Relaxed surfaces of NaLiS (P4/nmm)

Miller indices refer to the conventional cell with roughly a = 4.0 Å, c = 6.4 Å. A slab's termination, or an adsorbate's site, needn't be the most stable one. Unless it was free, the lattice is the bulk crystal's, which may come from another functional.

A (001) slab (4 Li, 4 Na and 4 S atoms), relaxed in r2SCAN+rVV10:
12
Lattice="3.9941 0 0 0 3.9941 0 0 0 25.834" pbc="T T F"
Na 0.999 0.999 7.487
S 2.996 2.996 8.258
Li 2.996 0.999 9.687
Li 0.999 2.996 9.687
S 0.999 0.999 11.091
Na 2.996 2.996 11.95
Na 0.999 0.999 13.884
S 2.996 2.996 14.743
Li 2.996 0.999 16.147
Li 0.999 2.996 16.147
S 0.999 0.999 17.576
Na 2.996 2.996 18.347

A (101) slab (10 Li, 10 Na and 10 S atoms), relaxed in r2SCAN+rVV10:
30
Lattice="3.9941 0 0 0 7.6049 0 0 0 31.1282" pbc="T T F"
Na 0.999 1.366 7.716
Li 0.999 5.934 7.963
S 2.996 7.237 8.521
S 0.999 3.763 8.912
Li 2.996 4.913 9.493
Na 2.996 2.016 10.173
Na 0.999 6.876 10.817
Li 0.999 3.943 11.308
S 2.996 5.141 12.035
S 0.999 1.676 12.274
Li 2.996 2.893 13.016
Na 2.996 7.505 13.525
Na 0.999 4.825 14.2
Li 0.999 1.835 14.714
S 2.996 3.036 15.449
S 0.999 7.193 15.679
Li 2.996 0.789 16.415
Na 2.996 5.403 16.928
Na 0.999 2.724 17.604
Li 0.999 7.336 18.113
S 2.996 0.947 18.854
S 0.999 5.088 19.093
Li 2.996 6.286 19.821
Na 2.996 3.353 20.312
Na 0.999 0.607 20.955
Li 0.999 5.316 21.635
S 2.996 6.465 22.216
S 0.999 2.992 22.607
Li 2.996 4.294 23.165
Na 2.996 1.258 23.412
